Relaxed crystal structures

SrGeOSe2 (P212121), relaxed in r2SCAN+rVV10:
{"group": "P2_12_12_1", "cell": {"a": 5.075, "b": 7.039, "c": 14.187}, "sites": [["Sr", "4a", 0.2691, 0.6114, 0.1307], ["Ge", "4a", 0.1811, 0.3042, 0.9316], ["O", "4a", 0.3445, 0.2614, 0.0425], ["Se", "4a", 0.2403, 0.6244, 0.9094], ["Se", "4a", 0.2765, 0.1091, 0.8059]]}

SrGeOSe2 (P212121), relaxed in r2SCAN+rVV10:
{"group": "P2_12_12_1", "cell": {"a": 4.613, "b": 8.321, "c": 12.533}, "sites": [["Sr", "4a", 0.0646, 0.0653, 0.1495], ["Ge", "4a", 0.2278, 0.3393, 0.5689], ["O", "4a", 0.0204, 0.8205, 0.0404], ["Se", "4a", 0.0574, 0.2436, 0.73], ["Se", "4a", 0.0701, 0.4132, 0.0365]]}

Sr2ZnGe2OSe6 (P-421m), relaxed in r2SCAN+rVV10:
{"group": "P-42_1m", "cell": {"a": 9.795, "c": 6.407}, "sites": [["Sr", "4e", 0.3445, 0.1555, 0.5018], ["Zn", "2a", 0, 0, 0], ["Ge", "4e", 0.1225, 0.3775, 0.9154], ["O", "2c", 0.5, 0, 0.2], ["Se", "4e", 0.1351, 0.3649, 0.2716], ["Se", "8f", 0.0606, 0.1734, 0.7452]]}

Ge3Se4Br4 (P-42m), relaxed in r2SCAN+rVV10:
{"group": "P-42m", "cell": {"a": 7.785, "c": 6.209}, "sites": [["Ge", "1a", 0, 0, 0], ["Ge", "1b", 0.5, 0.5, 0.5], ["Ge", "1c", 0, 0, 0.5], ["Se", "4n", 0.1625, 0.1625, 0.2489], ["Br", "4n", 0.3351, 0.3351, 0.7238]]}

Ge2SiSe4Br4 (P2221), relaxed in r2SCAN+rVV10:
{"group": "P222_1", "cell": {"a": 6.153, "b": 10.08, "c": 11.315}, "sites": [["Ge", "2a", 0.0587, 0, 0], ["Ge", "2a", 0.5582, 0, 0], ["Si", "2c", 0, 0.5211, 0.25], ["Se", "4e", 0.1923, 0.105, 0.3714], ["Se", "4e", 0.3093, 0.1448, 0.907], ["Br", "4e", 0.1864, 0.354, 0.6265], ["Br", "4e", 0.2269, 0.3975, 0.1487]]}

ZnGeSe3 (P2221), relaxed in r2SCAN+rVV10:
{"group": "P222_1", "cell": {"a": 15.424, "b": 5.625, "c": 5.705}, "sites": [["Zn", "2a", 0.9122, 0, 0], ["Zn", "2b", 0.094, 0.5, 0], ["Ge", "2a", 0.2586, 0, 0], ["Ge", "2b", 0.4194, 0.5, 0], ["Se", "2c", 0, 0.2582, 0.25], ["Se", "2d", 0.5, 0.7531, 0.25], ["Se", "4e", 0.1826, 0.7467, 0.2617], ["Se", "4e", 0.3418, 0.2428, 0.2538]]}

ZnGeSe3 (P2221), relaxed in r2SCAN:
{"group": "P222_1", "cell": {"a": 15.504, "b": 5.669, "c": 5.766}, "sites": [["Zn", "2a", 0.9129, 0, 0], ["Zn", "2b", 0.0935, 0.5, 0], ["Ge", "2a", 0.258, 0, 0], ["Ge", "2b", 0.4192, 0.5, 0], ["Se", "2c", 0, 0.259, 0.25], ["Se", "2d", 0.5, 0.7483, 0.25], ["Se", "4e", 0.1813, 0.7498, 0.2591], ["Se", "4e", 0.3413, 0.2428, 0.2488]]}

Zn3Ge2Se4S3 (C2221), relaxed in r2SCAN:
{"group": "C222_1", "cell": {"a": 35.437, "b": 5.595, "c": 5.724}, "sites": [["Zn", "4a", 0.169, 0, 0], ["Zn", "4a", 0.329, 0, 0], ["Zn", "4a", 0.7488, 0, 0], ["Ge", "4a", 0.0319, 0, 0], ["Ge", "4a", 0.5966, 0, 0], ["S", "4b", 0, 0.2295, 0.25], ["S", "8c", 0.0628, 0.7422, 0.2291], ["Se", "8c", 0.1297, 0.2468, 0.2616], ["Se", "8c", 0.21, 0.7562, 0.2517]]}

LiZn10GaGe8Se16S12 (C2), relaxed in r2SCAN+rVV10:
{"group": "C2", "cell": {"a": 11.361, "b": 11.124, "c": 17.824, "beta": 99.19}, "sites": [["Ga", "2a", 0, -0.0001, 0], ["Li", "2a", 0, 0.4999, 0], ["Zn", "4c", 0.2479, 0.2499, -0.0083], ["Zn", "4c", 0.2901, -0.0062, 0.1633], ["Zn", "4c", 0.2918, 0.5061, 0.1633], ["Zn", "4c", 0.0335, 0.2516, 0.1594], ["Zn", "4c", 0.0462, 0.7481, 0.1594], ["Ge", "4c", 0.3268, 0.2501, 0.3071], ["Ge", "4c", 0.3273, 0.7499, 0.3082], ["Ge", "4c", 0.3593, 0.0007, 0.4364], ["Ge", "4c", 0.3589, 0.4995, 0.4367], ["Se", "4c", 0.1441, 0.1243, 0.0796], ["Se", "4c", 0.1453, 0.6208, 0.0811], ["Se", "4c", 0.3958, 0.3756, 0.0796], ["Se", "4c", 0.3953, 0.879, 0.0811], ["Se", "4c", 0.4398, 0.123, 0.2397], ["Se", "4c", 0.4457, 0.6207, 0.245], ["Se", "4c", 0.1802, 0.377, 0.2396], ["Se", "4c", 0.177, 0.879, 0.245], ["S", "4c", 0.4602, 0.3704, 0.3753], ["S", "4c", 0.4608, 0.8717, 0.3749], ["S", "4c", 0.2272, 0.1299, 0.3752], ["S", "4c", 0.2269, 0.6285, 0.3751], ["S", "2b", 0, 0.1165, 0.5], ["S", "2b", 0, 0.6176, 0.5], ["S", "4c", 0.2497, 0.3832, 0.5004]]}

Li2GeOSe2 (Cmc21), relaxed in r2SCAN:
{"group": "Cmc2_1", "cell": {"a": 13.619, "b": 6.442, "c": 5.259}, "sites": [["Li", "8b", 0.1288, 0.3045, 0.9], ["Ge", "4a", 0, 0.1379, 0.4822], ["Se", "8b", 0.1489, 0.2805, 0.3895], ["O", "4a", 0, 0.1226, 0.8371]]}

CaGeOSe2 (P212121), relaxed in r2SCAN+rVV10:
{"group": "P2_12_12_1", "cell": {"a": 4.463, "b": 8.124, "c": 12.396}, "sites": [["Ca", "4a", 0.0766, 0.0646, 0.1415], ["Ge", "4a", 0.2326, 0.3444, 0.5709], ["O", "4a", 0.0173, 0.8247, 0.0424], ["Se", "4a", 0.0713, 0.2534, 0.7367], ["Se", "4a", 0.062, 0.4045, 0.0312]]}
